Relaxed structures: Si0.84375Ge0.125Sn0.03125/Si0.75Ge0.25 on Si(001)

Each layer is strained to the substrate's lattice, and an alloy is one quasirandom cell.

A superlattice of the two layers (Ge18Si76Sn2), relaxed in r2SCAN:
96
Lattice="7.682 0 0 0 7.682 0 0 0 33.147" pbc="T T T"
Si 0.012 3.832 0.618
Si 3.83 3.839 0.643
Si 0.022 0.013 0.667
Si 3.822 0.001 0.694
Ge 1.902 3.81 2.049
Ge 5.78 3.842 2.011
Si 5.782 7.68 2.004
Si 1.901 0.026 2.066
Si 1.807 5.781 3.373
Si 5.877 5.792 3.353
Si 1.918 1.897 3.492
Ge 5.763 1.887 3.465
Sn 3.849 5.774 4.833
Si 7.676 5.773 4.826
Si 0.015 1.911 4.862
Si 3.824 1.908 4.869
Si 7.659 3.845 6.195
Si 0.001 7.679 6.226
Si 3.838 0.107 6.334
Si 3.865 3.734 6.298
Si 1.899 0.014 7.629
Si 5.781 0.017 7.625
Ge 1.9 3.828 7.626
Si 5.782 3.823 7.621
Si 1.903 1.893 9.017
Si 5.781 1.918 8.994
Si 1.921 5.789 8.993
Si 5.762 5.764 8.969
Si 7.678 1.912 10.348
Si 3.844 5.772 10.345
Si 7.679 5.773 10.344
Si 3.848 1.91 10.352
Si 7.676 0.018 11.707
Si 0.005 3.827 11.663
Si 3.838 3.845 11.691
Si 3.848 7.678 11.735
Si 1.901 0.018 13.073
Ge 1.902 3.821 13.087
Ge 5.781 3.843 13.069
Si 5.781 7.68 13.081
Si 1.807 5.794 14.406
Si 5.88 5.784 14.421
Si 1.917 1.886 14.503
Ge 5.761 1.895 14.532
Si 0.036 1.907 15.901
Si 3.801 1.906 15.909
Si 0.01 5.777 15.88
Sn 3.837 5.775 15.88
Si 0.038 3.84 17.233
Si 0.009 0.003 17.281
Si 3.801 3.733 17.338
Si 3.832 0.11 17.379
Ge 5.783 3.796 18.637
Si 1.904 0.012 18.69
Si 5.777 0.04 18.665
Si 1.897 3.828 18.68
Si 1.914 1.92 20.049
Si 1.922 5.761 20.036
Ge 5.757 5.777 20.048
Si 5.763 1.902 20.063
Si 3.837 1.937 21.401
Ge 7.681 1.913 21.44
Si 3.811 5.742 21.431
Si 0.027 5.768 21.415
Ge 3.84 0.006 22.816
Si 3.817 3.833 22.789
Ge 0.022 3.872 22.833
Ge 0 7.65 22.861
Si 1.93 0.02 24.227
Si 1.953 3.821 24.204
Ge 5.724 3.848 24.225
Si 5.751 7.675 24.248
Si 1.926 1.922 25.581
Si 5.757 1.902 25.608
Ge 1.932 5.76 25.593
Si 5.75 5.781 25.621
Si 0.01 1.921 26.948
Si 3.832 1.915 26.957
Si 3.858 5.768 26.986
Si 7.666 5.762 26.977
Si 0.005 0.009 28.326
Si 3.836 0.002 28.327
Si 0.022 3.834 28.316
Si 3.82 3.841 28.306
Si 5.756 0.022 29.672
Si 1.929 3.847 29.69
Ge 5.754 3.82 29.688
Si 1.926 7.678 29.688
Si 1.958 1.917 31.028
Si 5.725 1.889 31.063
Si 1.922 5.767 31.061
Ge 5.762 5.797 31.1
Ge 0.01 1.909 32.387
Si 3.832 1.907 32.447
Si 0.04 5.775 32.462
Si 3.804 5.774 32.464
